Relaxed structures from a DFT study of an adlayer of CHC on Hf/N-terminated HfN(100)

They can include metastable forms and reference structures, such as a clean host or a free molecule. Learned potentials proposed many of the starting structures, and made any amorphous part.

A slab (C16H8Hf40N40), relaxed in rev-vdW-DF2 with the first 40 atoms held:
104
Lattice="10.1277 0 0 0 10.1277 0 0 0 25" pbc="T T F"
N 0.01 0 6
Hf 5.074 0 6
N 3.048 1.013 6
Hf 8.112 1.013 6
Hf 1.023 2.026 6
N 6.087 2.026 6
Hf 4.061 3.038 6
N 9.125 3.038 6
N 2.035 4.051 6
Hf 7.099 4.051 6
Hf 0.01 5.064 6
N 5.074 5.064 6
Hf 3.048 6.077 6
N 8.112 6.077 6
N 1.023 7.089 6
Hf 6.087 7.089 6
N 4.061 8.102 6
Hf 9.125 8.102 6
Hf 2.035 9.115 6
N 7.099 9.115 6
Hf 0.01 0 8.265
N 5.074 0 8.265
Hf 3.048 1.013 8.265
N 8.112 1.013 8.265
N 1.023 2.026 8.265
Hf 6.087 2.026 8.265
N 4.061 3.038 8.265
Hf 9.125 3.038 8.265
Hf 2.035 4.051 8.265
N 7.099 4.051 8.265
N 0.01 5.064 8.265
Hf 5.074 5.064 8.265
N 3.048 6.077 8.265
Hf 8.112 6.077 8.265
Hf 1.023 7.089 8.265
N 6.087 7.089 8.265
Hf 4.061 8.102 8.265
N 9.125 8.102 8.265
N 2.035 9.115 8.265
Hf 7.099 9.115 8.265
Hf 5.069 0.002 10.51
Hf 8.121 0.989 10.514
Hf 1.048 2.042 10.533
Hf 4.034 3.022 10.533
Hf 7.094 4.083 10.512
Hf 0.006 5.066 10.51
Hf 3.057 6.053 10.514
Hf 6.112 7.106 10.533
Hf 9.098 8.086 10.533
Hf 2.03 9.147 10.512
N 0.009 -0.001 10.579
N 3.043 1.015 10.617
N 6.09 2.031 10.614
N 9.123 3.036 10.607
N 2.04 4.051 10.631
N 5.073 5.063 10.579
N 8.107 6.079 10.618
N 1.026 7.095 10.614
N 4.059 8.1 10.607
N 7.104 9.115 10.631
N 5.066 0.013 12.644
N 0.003 5.077 12.644
N 8.167 1.035 12.684
N 0.974 2.026 12.741
N 4.112 3.028 12.741
N 7.046 4.043 12.692
N 3.103 6.099 12.684
N 6.038 7.09 12.741
N 9.176 8.091 12.741
N 1.982 9.107 12.692
Hf 6.079 1.972 12.849
Hf 1.016 7.036 12.849
Hf 0.02 0.01 12.894
Hf 9.112 3.103 12.856
Hf 5.084 5.074 12.894
Hf 4.048 8.167 12.856
Hf 2.048 4.046 13.198
Hf 7.112 9.11 13.198
Hf 3.048 0.998 13.289
Hf 8.112 6.062 13.289
C 6.594 0.533 14.822
C 8.649 4.465 14.819
C 1.53 5.597 14.822
C 3.585 9.528 14.819
C 2.475 2.707 14.931
C 7.539 7.771 14.931
C 5.032 5.021 15.12
C 10.096 10.085 15.12
C 6.235 1.601 15.348
C 9.033 3.398 15.336
C 1.171 6.665 15.348
C 3.968 8.462 15.336
C 2.77 1.772 15.698
C 7.834 6.836 15.698
H 5.944 2.457 15.939
H 9.345 2.563 15.946
H 0.88 7.521 15.939
H 4.281 7.627 15.946
C 4.923 4.966 16.343
C 9.986 10.031 16.343
H 2.938 1.161 16.566
H 8.002 6.225 16.565
H 4.804 4.917 17.409
H 9.867 9.981 17.409

A slab (C16H8Hf40N40), relaxed in rev-vdW-DF2 with the first 40 atoms held:
104
Lattice="10.1277 0 0 0 10.1277 0 0 0 25" pbc="T T F"
N 0.01 0 6
Hf 5.074 0 6
N 3.048 1.013 6
Hf 8.112 1.013 6
Hf 1.023 2.026 6
N 6.087 2.026 6
Hf 4.061 3.038 6
N 9.125 3.038 6
N 2.035 4.051 6
Hf 7.099 4.051 6
Hf 0.01 5.064 6
N 5.074 5.064 6
Hf 3.048 6.077 6
N 8.112 6.077 6
N 1.023 7.089 6
Hf 6.087 7.089 6
N 4.061 8.102 6
Hf 9.125 8.102 6
Hf 2.035 9.115 6
N 7.099 9.115 6
Hf 0.01 0 8.265
N 5.074 0 8.265
Hf 3.048 1.013 8.265
N 8.112 1.013 8.265
N 1.023 2.026 8.265
Hf 6.087 2.026 8.265
N 4.061 3.038 8.265
Hf 9.125 3.038 8.265
Hf 2.035 4.051 8.265
N 7.099 4.051 8.265
N 0.01 5.064 8.265
Hf 5.074 5.064 8.265
N 3.048 6.077 8.265
Hf 8.112 6.077 8.265
Hf 1.023 7.089 8.265
N 6.087 7.089 8.265
Hf 4.061 8.102 8.265
N 9.125 8.102 8.265
N 2.035 9.115 8.265
Hf 7.099 9.115 8.265
Hf 5.05 0.007 10.537
N 3.049 1.013 10.493
Hf 8.113 1.013 10.543
Hf 1.047 2.018 10.537
Hf 4.059 2.996 10.537
Hf 7.107 4.075 10.537
Hf 10.095 5.066 10.537
Hf 3.049 6.077 10.527
N 8.112 6.077 10.493
Hf 6.129 7.087 10.537
Hf 9.118 8.078 10.537
Hf 2.038 9.158 10.537
N 0.006 0.011 10.597
N 6.09 2.015 10.597
N 9.114 3.035 10.597
N 2.043 4.054 10.611
N 5.072 5.072 10.611
N 1.025 7.082 10.611
N 4.053 8.1 10.611
N 7.11 9.119 10.597
N 0.943 2.09 12.691
N 4.103 3.109 12.7
N 7.035 3.971 12.69
N 0.08 5.023 12.7
N 6.016 7.131 12.7
N 9.19 8.182 12.691
N 1.995 9.045 12.7
N 5.154 10.063 12.691
N 8.112 1.013 12.795
N 3.048 6.077 12.768
Hf 2.074 3.967 12.881
Hf 5.159 5.102 12.881
Hf 0.939 7.052 12.881
Hf 4.024 8.187 12.88
Hf 0.11 0.075 12.953
Hf 5.987 1.95 12.952
Hf 9.05 3.137 12.953
Hf 7.175 9.015 12.952
Hf 3.047 1.012 14.07
Hf 8.114 6.075 14.07
C 0.917 0.349 14.975
C 5.178 1.676 14.975
C 2.334 3.014 14.999
C 8.776 3.945 14.975
C 6.112 5.361 14.998
C 10.115 6.792 14.999
C 7.45 8.206 14.975
C 3.765 9.139 14.999
C 1.84 4.056 15.453
C 5.071 4.865 15.454
C 1.028 7.288 15.453
C 4.259 8.097 15.453
H 4.234 4.4 15.945
H 1.377 4.893 15.947
H 4.723 7.26 15.946
H 1.862 7.755 15.948
C 1.676 0.613 15.959
C 4.422 1.415 15.96
C 8.513 4.704 15.959
C 7.712 7.449 15.96
H 1.812 0.704 17.03
H 4.283 1.324 17.031
H 8.422 4.84 17.03
H 7.803 7.311 17.031

A slab (C16H8Hf40N40), relaxed in rev-vdW-DF2 with the first 40 atoms held:
104
Lattice="10.1277 0 0 0 10.1277 0 0 0 25" pbc="T T F"
N 0.01 0 6
Hf 5.074 0 6
N 3.048 1.013 6
Hf 8.112 1.013 6
Hf 1.023 2.026 6
N 6.087 2.026 6
Hf 4.061 3.038 6
N 9.125 3.038 6
N 2.035 4.051 6
Hf 7.099 4.051 6
Hf 0.01 5.064 6
N 5.074 5.064 6
Hf 3.048 6.077 6
N 8.112 6.077 6
N 1.023 7.089 6
Hf 6.087 7.089 6
N 4.061 8.102 6
Hf 9.125 8.102 6
Hf 2.035 9.115 6
N 7.099 9.115 6
Hf 0.01 0 8.265
N 5.074 0 8.265
Hf 3.048 1.013 8.265
N 8.112 1.013 8.265
N 1.023 2.026 8.265
Hf 6.087 2.026 8.265
N 4.061 3.038 8.265
Hf 9.125 3.038 8.265
Hf 2.035 4.051 8.265
N 7.099 4.051 8.265
N 0.01 5.064 8.265
Hf 5.074 5.064 8.265
N 3.048 6.077 8.265
Hf 8.112 6.077 8.265
Hf 1.023 7.089 8.265
N 6.087 7.089 8.265
Hf 4.061 8.102 8.265
N 9.125 8.102 8.265
N 2.035 9.115 8.265
Hf 7.099 9.115 8.265
Hf 5.045 0.005 10.532
N 3.051 1.012 10.516
Hf 8.11 1.007 10.536
Hf 1.059 2.02 10.521
Hf 4.055 3.004 10.531
Hf 7.109 4.084 10.533
Hf 10.102 5.071 10.534
Hf 3.048 6.077 10.537
N 8.112 6.074 10.502
Hf 6.121 7.084 10.532
Hf 9.113 8.067 10.53
Hf 2.044 9.149 10.529
N 0.006 0.004 10.593
N 6.092 2.019 10.602
N 9.12 3.033 10.581
N 2.04 4.058 10.601
N 5.07 5.068 10.6
N 1.026 7.086 10.601
N 4.055 8.098 10.599
N 7.104 9.12 10.599
N 0.983 2.064 12.687
N 4.096 3.076 12.704
N 7.067 4.011 12.715
N 0.044 5.029 12.718
N 6.033 7.13 12.702
N 9.171 8.153 12.698
N 1.999 9.081 12.705
N 5.115 10.09 12.702
N 8.122 1.013 12.799
N 3.044 6.078 12.799
Hf 0.074 0.044 12.854
Hf 6.027 1.973 12.864
Hf 9.081 3.084 12.859
Hf 2.076 3.989 12.859
Hf 5.145 5.108 12.864
Hf 0.955 7.043 12.864
Hf 4.018 8.175 12.86
Hf 7.153 9.018 12.9
Hf 3.045 1.029 13.754
Hf 8.121 6.057 13.845
C 1.192 0.464 14.96
C 4.883 1.64 14.969
C 2.409 2.852 14.972
C 8.843 3.847 14.96
C 6.225 5.499 14.973
C 9.964 6.765 14.977
C 7.51 7.87 15
C 3.659 9.339 14.975
C 0.091 0.121 15.414
C 5.965 2.052 15.416
C 1.952 3.918 15.412
C 5.137 5.071 15.398
C 0.909 7.223 15.408
C 4.107 8.27 15.419
C 7.066 8.981 15.366
H 6.824 2.448 15.935
H 4.284 4.674 15.924
H 1.508 4.758 15.923
H 4.531 7.427 15.939
H 1.739 7.676 15.925
H 6.663 9.795 15.95
H 9.339 9.93 15.949
C 8.612 4.548 15.961
H 8.474 4.989 16.932

A slab (C18H9Hf40N40), relaxed in rev-vdW-DF2 with the first 40 atoms held:
107
Lattice="10.1277 0 0 0 10.1277 0 0 0 25" pbc="T T F"
N 0.01 0 6
Hf 5.074 0 6
N 3.048 1.013 6
Hf 8.112 1.013 6
Hf 1.023 2.026 6
N 6.087 2.026 6
Hf 4.061 3.038 6
N 9.125 3.038 6
N 2.035 4.051 6
Hf 7.099 4.051 6
Hf 0.01 5.064 6
N 5.074 5.064 6
Hf 3.048 6.077 6
N 8.112 6.077 6
N 1.023 7.089 6
Hf 6.087 7.089 6
N 4.061 8.102 6
Hf 9.125 8.102 6
Hf 2.035 9.115 6
N 7.099 9.115 6
Hf 0.01 0 8.265
N 5.074 0 8.265
Hf 3.048 1.013 8.265
N 8.112 1.013 8.265
N 1.023 2.026 8.265
Hf 6.087 2.026 8.265
N 4.061 3.038 8.265
Hf 9.125 3.038 8.265
Hf 2.035 4.051 8.265
N 7.099 4.051 8.265
N 0.01 5.064 8.265
Hf 5.074 5.064 8.265
N 3.048 6.077 8.265
Hf 8.112 6.077 8.265
Hf 1.023 7.089 8.265
N 6.087 7.089 8.265
Hf 4.061 8.102 8.265
N 9.125 8.102 8.265
N 2.035 9.115 8.265
Hf 7.099 9.115 8.265
Hf 5.054 0.022 10.53
N 3.043 1.011 10.524
Hf 8.11 1.014 10.463
Hf 1.039 1.998 10.548
Hf 4.049 3.008 10.529
Hf 7.109 4.079 10.53
Hf 10.099 5.061 10.525
Hf 3.054 6.075 10.523
N 8.11 6.08 10.523
Hf 6.126 7.099 10.536
Hf 9.105 8.085 10.532
Hf 2.032 9.148 10.534
N 6.08 2.032 10.619
N 9.125 3.035 10.633
N 2.03 4.044 10.616
N 5.083 5.072 10.616
N 1.018 7.081 10.607
N 4.058 8.113 10.614
N 7.106 9.12 10.615
N 0.006 10.125 10.61
N 8.155 1.033 12.559
N 5.088 -0.001 12.689
N 1 2.042 12.73
N 4.073 3.083 12.713
N 7.096 4.058 12.69
N 0.004 5.026 12.712
N 6.068 7.125 12.715
N 9.136 8.062 12.699
N 2.019 9.05 12.717
Hf 2.064 3.987 12.846
Hf 5.136 5.113 12.846
N 3.055 6.077 12.796
Hf 0.975 7.055 12.822
Hf 4.05 8.18 12.844
Hf 6.03 1.976 12.99
Hf 9.06 3.071 12.972
Hf 0.056 0.002 13.11
Hf 7.195 9.13 13.05
Hf 8.138 6.07 13.695
Hf 3.042 1.042 13.764
C 7.763 1.139 13.985
C 8.667 0.343 14.707
C 2.449 2.966 14.947
C 6.289 5.368 14.931
C 10.006 6.725 14.946
C 3.797 9.286 14.936
C 8.769 4.332 15.032
C 7.379 8.118 15.035
C 1.119 0.343 15.055
C 4.761 1.649 15.061
C 2.05 4.035 15.43
C 5.236 4.952 15.431
C 0.921 7.205 15.411
C 4.229 8.232 15.422
C 5.799 1.977 15.646
C 9.229 3.342 15.611
H 8.547 0.235 15.789
H 4.381 4.544 15.944
H 1.662 4.905 15.933
H 4.662 7.383 15.924
H 1.768 7.669 15.89
C 1.726 0.646 16.093
C 7.607 7.471 16.062
H 6.655 2.247 16.237
H 9.649 2.525 16.172
H 2.182 0.874 17.039
H 7.791 6.968 16.993

A slab (C18H9Hf40N40), relaxed in rev-vdW-DF2 with the first 40 atoms held:
107
Lattice="10.1277 0 0 0 10.1277 0 0 0 25" pbc="T T F"
N 0.01 0 6
Hf 5.074 0 6
N 3.048 1.013 6
Hf 8.112 1.013 6
Hf 1.023 2.026 6
N 6.087 2.026 6
Hf 4.061 3.038 6
N 9.125 3.038 6
N 2.035 4.051 6
Hf 7.099 4.051 6
Hf 0.01 5.064 6
N 5.074 5.064 6
Hf 3.048 6.077 6
N 8.112 6.077 6
N 1.023 7.089 6
Hf 6.087 7.089 6
N 4.061 8.102 6
Hf 9.125 8.102 6
Hf 2.035 9.115 6
N 7.099 9.115 6
Hf 0.01 0 8.265
N 5.074 0 8.265
Hf 3.048 1.013 8.265
N 8.112 1.013 8.265
N 1.023 2.026 8.265
Hf 6.087 2.026 8.265
N 4.061 3.038 8.265
Hf 9.125 3.038 8.265
Hf 2.035 4.051 8.265
N 7.099 4.051 8.265
N 0.01 5.064 8.265
Hf 5.074 5.064 8.265
N 3.048 6.077 8.265
Hf 8.112 6.077 8.265
Hf 1.023 7.089 8.265
N 6.087 7.089 8.265
Hf 4.061 8.102 8.265
N 9.125 8.102 8.265
N 2.035 9.115 8.265
Hf 7.099 9.115 8.265
Hf 5.063 0.018 10.532
N 3.045 1.013 10.534
Hf 8.11 1.018 10.466
Hf 1.038 2.008 10.537
Hf 4.061 2.996 10.532
Hf 7.09 4.059 10.535
Hf 10.124 5.083 10.513
Hf 3.05 6.078 10.513
Hf 6.104 7.088 10.524
Hf 9.122 8.101 10.533
Hf 2.035 9.156 10.534
N 6.086 2.025 10.63
N 9.125 3.058 10.625
N 2.037 4.047 10.614
N 5.069 5.064 10.591
N 8.111 6.079 10.647
N 1.028 7.097 10.589
N 4.06 8.108 10.623
N 7.103 9.107 10.617
N 0.008 10.127 10.614
N 8.104 1.008 12.56
N 5.085 0.003 12.685
N 1.007 2.034 12.694
N 4.081 3.021 12.69
N 7.035 4.061 12.717
N 0.078 5.094 12.714
N 6.015 7.059 12.722
N 9.191 8.095 12.713
N 2.025 9.131 12.712
N 3.051 6.082 12.758
Hf 2.046 4.008 12.852
Hf 5.087 5.07 12.915
Hf 1.021 7.085 12.914
Hf 4.042 8.158 12.858
Hf 10.123 0.051 13.024
Hf 6.085 1.93 13.048
Hf 9.08 3.103 12.985
Hf 7.136 9.026 13.117
Hf 8.129 6.066 13.244
Hf 3.056 1.038 13.644
C 8.285 1.36 13.999
C 7.715 0.307 14.723
C 2.433 2.883 14.905
C 8.729 4.611 14.864
C 7.504 7.699 14.868
C 3.802 9.375 14.919
C 0.934 0.299 15.021
C 4.757 1.695 15.007
C 5.108 5.136 15.15
C 0.995 7.086 15.136
C 2.101 3.972 15.389
C 4.274 8.335 15.395
C 9.114 3.626 15.51
C 5.719 2.165 15.622
C 7.796 6.858 15.729
H 7.734 0.331 15.818
H 1.832 4.91 15.854
H 4.644 7.434 15.862
C 1.609 0.56 16.019
H 6.51 2.591 16.211
H 9.449 2.852 16.179
C 5.043 5.173 16.376
C 1.011 7.146 16.362
H 8.007 6.274 16.602
H 2.147 0.735 16.933
H 4.975 5.181 17.447
H 1.018 7.237 17.431

A slab (C18H9Hf40N40), relaxed in rev-vdW-DF2 with the first 40 atoms held:
107
Lattice="10.1277 0 0 0 10.1277 0 0 0 25" pbc="T T F"
N 0.01 0 6
Hf 5.074 0 6
N 3.048 1.013 6
Hf 8.112 1.013 6
Hf 1.023 2.026 6
N 6.087 2.026 6
Hf 4.061 3.038 6
N 9.125 3.038 6
N 2.035 4.051 6
Hf 7.099 4.051 6
Hf 0.01 5.064 6
N 5.074 5.064 6
Hf 3.048 6.077 6
N 8.112 6.077 6
N 1.023 7.089 6
Hf 6.087 7.089 6
N 4.061 8.102 6
Hf 9.125 8.102 6
Hf 2.035 9.115 6
N 7.099 9.115 6
Hf 0.01 0 8.265
N 5.074 0 8.265
Hf 3.048 1.013 8.265
N 8.112 1.013 8.265
N 1.023 2.026 8.265
Hf 6.087 2.026 8.265
N 4.061 3.038 8.265
Hf 9.125 3.038 8.265
Hf 2.035 4.051 8.265
N 7.099 4.051 8.265
N 0.01 5.064 8.265
Hf 5.074 5.064 8.265
N 3.048 6.077 8.265
Hf 8.112 6.077 8.265
Hf 1.023 7.089 8.265
N 6.087 7.089 8.265
Hf 4.061 8.102 8.265
N 9.125 8.102 8.265
N 2.035 9.115 8.265
Hf 7.099 9.115 8.265
N 3.049 1.013 10.503
Hf 8.115 1.009 10.474
Hf 1.036 2.003 10.544
Hf 4.061 2.996 10.54
Hf 7.118 4.069 10.528
Hf 10.098 5.05 10.534
Hf 3.044 6.077 10.522
N 8.114 6.073 10.521
Hf 6.124 7.094 10.52
Hf 9.119 8.074 10.521
Hf 2.047 9.149 10.534
Hf 5.056 0.029 10.559
N 6.089 2.029 10.604
N 9.114 3.036 10.603
N 2.039 4.039 10.62
N 5.075 5.074 10.61
N 1.019 7.076 10.611
N 4.064 8.108 10.622
N 7.099 9.117 10.62
N 0.02 10.122 10.601
N 8.086 1.014 12.574
N 0.932 2.066 12.713
N 4.106 3.119 12.726
N 7.092 4.102 12.686
N 0.021 5.026 12.714
N 6.093 7.122 12.708
N 9.133 8.107 12.676
N 2.001 9.017 12.713
N 5.149 10.091 12.745
Hf 5.121 5.111 12.825
N 3.043 6.078 12.788
Hf 0.967 7.03 12.845
Hf 2.051 3.953 12.856
Hf 4.011 8.193 12.867
Hf 7.171 9.032 12.942
Hf 0.108 0.041 13.001
Hf 6.025 2.026 13.114
Hf 9.01 3.061 13.063
Hf 8.098 6.082 13.697
C 8.383 0.834 14
Hf 3.134 1.029 14.129
C 7.66 1.804 14.716
C 6.251 5.405 14.942
C 9.932 6.85 14.92
C 0.993 0.318 15.032
C 2.365 3.046 15.014
C 8.888 4.086 15.041
C 7.47 7.806 15.019
C 3.706 9.099 15.02
C 5.156 1.682 15.065
C 1.926 4.126 15.433
C 5.234 4.898 15.43
C 0.823 7.335 15.427
C 4.112 8.009 15.448
C 7.066 8.828 15.582
H 7.764 1.881 15.799
H 4.399 4.42 15.915
H 1.499 5.006 15.885
H 4.511 7.122 15.911
H 1.649 7.805 15.934
C 4.398 1.328 16.032
C 1.575 0.645 16.085
C 8.706 4.726 16.081
H 6.73 9.677 16.149
H 8.554 5.231 17.016
H 1.8 0.861 17.114
H 4.35 1.147 17.104

A slab (C18H9Hf40N40), relaxed in rev-vdW-DF2 with the first 40 atoms held:
107
Lattice="10.1277 0 0 0 10.1277 0 0 0 25" pbc="T T F"
N 0.01 0 6
Hf 5.074 0 6
N 3.048 1.013 6
Hf 8.112 1.013 6
Hf 1.023 2.026 6
N 6.087 2.026 6
Hf 4.061 3.038 6
N 9.125 3.038 6
N 2.035 4.051 6
Hf 7.099 4.051 6
Hf 0.01 5.064 6
N 5.074 5.064 6
Hf 3.048 6.077 6
N 8.112 6.077 6
N 1.023 7.089 6
Hf 6.087 7.089 6
N 4.061 8.102 6
Hf 9.125 8.102 6
Hf 2.035 9.115 6
N 7.099 9.115 6
Hf 0.01 0 8.265
N 5.074 0 8.265
Hf 3.048 1.013 8.265
N 8.112 1.013 8.265
N 1.023 2.026 8.265
Hf 6.087 2.026 8.265
N 4.061 3.038 8.265
Hf 9.125 3.038 8.265
Hf 2.035 4.051 8.265
N 7.099 4.051 8.265
N 0.01 5.064 8.265
Hf 5.074 5.064 8.265
N 3.048 6.077 8.265
Hf 8.112 6.077 8.265
Hf 1.023 7.089 8.265
N 6.087 7.089 8.265
Hf 4.061 8.102 8.265
N 9.125 8.102 8.265
N 2.035 9.115 8.265
Hf 7.099 9.115 8.265
Hf 8.103 1.01 10.465
Hf 1.023 2.002 10.525
Hf 4.056 3.013 10.513
Hf 7.111 4.07 10.529
Hf 10.094 5.069 10.518
Hf 3.056 6.091 10.514
N 8.111 6.078 10.541
Hf 6.126 7.096 10.54
Hf 9.109 8.092 10.529
Hf 2.043 9.143 10.532
Hf 5.055 10.125 10.548
N 0.013 0 10.607
N 3.044 1.014 10.591
N 6.072 2.022 10.625
N 9.124 3.037 10.634
N 2.033 4.049 10.607
N 5.079 5.07 10.614
N 1.019 7.09 10.621
N 4.06 8.103 10.598
N 7.102 9.118 10.638
N 8.13 1.019 12.561
N 0.982 2.063 12.696
N 4.08 3.098 12.686
N 7.087 4.026 12.675
N 0.025 5.037 12.697
N 6.079 7.113 12.695
N 9.143 8.106 12.685
N 2.063 9.065 12.738
N 5.054 10.086 12.74
Hf 2.043 4.052 12.818
N 3.04 6.064 12.771
Hf 0.972 7.074 12.843
Hf 5.13 5.092 12.853
Hf 4.049 8.156 12.925
Hf 6.024 1.972 12.991
Hf 9.064 3.049 12.991
Hf 0.086 0.025 13.108
Hf 7.212 9.114 13.063
Hf 3 1.18 13.46
Hf 8.109 6.064 13.617
C 7.77 1.168 13.995
C 8.757 0.479 14.713
C 2.413 2.993 14.867
C 6.328 5.386 14.912
C 9.887 6.748 14.926
C 1.331 0.286 14.95
C 4.622 1.569 14.977
C 8.762 4.332 14.991
C 7.427 7.751 14.996
C 3.986 8.023 15.163
C 2.046 4.029 15.435
C 5.275 4.982 15.418
C 0.802 7.202 15.413
C 5.63 1.928 15.6
C 6.921 8.685 15.624
C 9.216 3.4 15.661
C 2.187 0.362 15.844
H 8.696 0.418 15.805
H 1.692 7.599 15.882
H 4.403 4.646 15.951
H 1.695 4.882 15.992
H 6.447 2.223 16.234
H 6.457 9.449 16.221
H 9.62 2.635 16.298
C 3.975 7.848 16.379
H 2.824 0.411 16.705
H 4.01 7.686 17.44

A slab (C20H10Hf40N40), relaxed in rev-vdW-DF2 with the first 40 atoms held:
110
Lattice="10.1277 0 0 0 10.1277 0 0 0 25" pbc="T T F"
N 0.01 0 6
Hf 5.074 0 6
N 3.048 1.013 6
Hf 8.112 1.013 6
Hf 1.023 2.026 6
N 6.087 2.026 6
Hf 4.061 3.038 6
N 9.125 3.038 6
N 2.035 4.051 6
Hf 7.099 4.051 6
Hf 0.01 5.064 6
N 5.074 5.064 6
Hf 3.048 6.077 6
N 8.112 6.077 6
N 1.023 7.089 6
Hf 6.087 7.089 6
N 4.061 8.102 6
Hf 9.125 8.102 6
Hf 2.035 9.115 6
N 7.099 9.115 6
Hf 0.01 0 8.265
N 5.074 0 8.265
Hf 3.048 1.013 8.265
N 8.112 1.013 8.265
N 1.023 2.026 8.265
Hf 6.087 2.026 8.265
N 4.061 3.038 8.265
Hf 9.125 3.038 8.265
Hf 2.035 4.051 8.265
N 7.099 4.051 8.265
N 0.01 5.064 8.265
Hf 5.074 5.064 8.265
N 3.048 6.077 8.265
Hf 8.112 6.077 8.265
Hf 1.023 7.089 8.265
N 6.087 7.089 8.265
Hf 4.061 8.102 8.265
N 9.125 8.102 8.265
N 2.035 9.115 8.265
Hf 7.099 9.115 8.265
Hf 8.107 1.011 10.472
Hf 4.046 3.02 10.538
Hf 10.113 5.073 10.539
Hf 3.052 6.078 10.459
N 8.111 6.081 10.539
Hf 5.059 0.004 10.564
N 3.043 1.008 10.556
Hf 1.028 1.989 10.553
N 6.077 2.034 10.613
N 9.117 3.046 10.633
N 2.022 4.034 10.615
Hf 7.092 4.087 10.55
N 5.077 5.073 10.636
N 1.025 7.085 10.645
Hf 6.107 7.097 10.57
N 4.066 8.11 10.628
Hf 9.128 8.08 10.569
Hf 2.05 9.127 10.574
N 7.112 9.11 10.622
N 0.016 10.116 10.617
N 3.066 6.109 12.534
N 8.147 1.022 12.559
N 5.135 0.016 12.706
N 0.96 2.004 12.736
N 4.05 3.05 12.686
N 7.082 4.068 12.696
N 10.106 5.029 12.696
N 6.099 7.121 12.726
N 9.164 8.058 12.719
N 2.043 9.095 12.736
Hf 9.072 3.087 12.947
Hf 6.038 2.014 12.979
Hf 2.068 3.983 12.959
Hf 5.054 5.175 13.046
Hf 1.06 7.011 13.042
Hf 7.19 9.115 13.033
Hf 4.034 8.18 13.148
Hf 0.077 10.113 13.128
Hf 3.058 1.07 13.621
Hf 8.139 6.048 13.625
C 2.89 5.673 13.943
C 7.802 1.162 13.982
C 8.64 0.318 14.707
C 3.375 6.749 14.69
C 4.763 1.77 14.955
C 2.376 2.757 14.983
C 8.79 4.319 14.995
C 6.391 5.328 14.984
C 9.913 6.707 14.999
C 7.324 8.138 15.024
C 1.127 0.27 15.121
C 3.889 9.603 15.052
C 5.803 2.092 15.54
C 9.21 3.327 15.599
C 2.021 3.772 15.59
C 5.407 4.898 15.596
C 0.682 7.22 15.675
H 8.535 0.234 15.792
H 3.362 6.666 15.783
C 4.494 8.946 15.896
C 7.537 7.465 16.035
H 6.651 2.32 16.16
H 9.598 2.496 16.162
H 4.588 4.523 16.184
H 1.703 4.609 16.186
C 1.374 0.309 16.328
H 1.388 7.715 16.314
H 5.012 8.37 16.636
H 7.721 6.939 16.953
H 1.668 0.358 17.359

A slab (C20H10Hf40N40), relaxed in rev-vdW-DF2 with the first 40 atoms held:
110
Lattice="10.1277 0 0 0 10.1277 0 0 0 25" pbc="T T F"
N 0.01 0 6
Hf 5.074 0 6
N 3.048 1.013 6
Hf 8.112 1.013 6
Hf 1.023 2.026 6
N 6.087 2.026 6
Hf 4.061 3.038 6
N 9.125 3.038 6
N 2.035 4.051 6
Hf 7.099 4.051 6
Hf 0.01 5.064 6
N 5.074 5.064 6
Hf 3.048 6.077 6
N 8.112 6.077 6
N 1.023 7.089 6
Hf 6.087 7.089 6
N 4.061 8.102 6
Hf 9.125 8.102 6
Hf 2.035 9.115 6
N 7.099 9.115 6
Hf 0.01 0 8.265
N 5.074 0 8.265
Hf 3.048 1.013 8.265
N 8.112 1.013 8.265
N 1.023 2.026 8.265
Hf 6.087 2.026 8.265
N 4.061 3.038 8.265
Hf 9.125 3.038 8.265
Hf 2.035 4.051 8.265
N 7.099 4.051 8.265
N 0.01 5.064 8.265
Hf 5.074 5.064 8.265
N 3.048 6.077 8.265
Hf 8.112 6.077 8.265
Hf 1.023 7.089 8.265
N 6.087 7.089 8.265
Hf 4.061 8.102 8.265
N 9.125 8.102 8.265
N 2.035 9.115 8.265
Hf 7.099 9.115 8.265
N 3.043 1.012 10.547
Hf 8.11 1.012 10.47
Hf 3.05 6.077 10.47
N 8.118 6.078 10.547
N 0.016 0.006 10.623
Hf 1.04 2.021 10.58
N 6.07 2.026 10.613
Hf 4.041 3.022 10.553
N 9.13 3.038 10.637
N 2.03 4.051 10.637
Hf 7.119 4.067 10.554
N 5.09 5.064 10.614
Hf 10.12 5.069 10.581
N 1.017 7.083 10.622
Hf 6.115 7.093 10.567
N 4.058 8.102 10.63
Hf 9.126 8.089 10.569
Hf 2.035 9.128 10.569
N 7.103 9.114 10.629
Hf 5.046 10.124 10.566
N 8.125 1.019 12.547
N 3.034 6.07 12.548
N 1.026 2.064 12.722
N 4.048 3.059 12.697
N 7.112 4.031 12.697
N 0.006 5.025 12.724
N 6.085 7.119 12.695
N 9.129 8.123 12.713
N 2.032 9.094 12.712
N 5.077 10.098 12.694
Hf 6.023 1.976 12.976
Hf 5.136 5.113 12.977
Hf 0.087 0.048 13.105
Hf 9.065 3.015 13.073
Hf 2.095 4.072 13.07
Hf 0.946 7.043 13.108
Hf 3.975 8.085 13.054
Hf 7.186 9.132 13.055
Hf 3.052 1.029 13.617
Hf 8.107 6.058 13.618
C 7.728 1.164 13.974
C 3.43 5.926 13.975
C 8.807 0.63 14.688
C 2.359 6.473 14.692
C 4.743 1.696 14.991
C 2.386 2.764 15.012
C 8.77 4.319 15.013
C 6.417 5.395 14.993
C 7.374 7.789 14.978
C 3.793 9.429 14.977
C 1.303 0.262 15.104
C 9.876 6.82 15.106
C 5.749 2.061 15.608
C 5.411 5.032 15.611
C 4.215 8.437 15.581
C 6.958 8.782 15.585
C 9.182 3.375 15.695
C 1.974 3.712 15.688
H 8.767 0.591 15.782
H 2.402 6.514 15.785
H 6.582 2.384 16.207
H 4.577 4.71 16.21
H 4.553 7.616 16.187
H 6.624 9.604 16.192
H 1.598 4.477 16.343
C 9.832 7.027 16.318
C 1.29 10.126 16.306
H 9.559 2.617 16.356
H 1.33 9.862 17.345
H 9.735 7.236 17.366
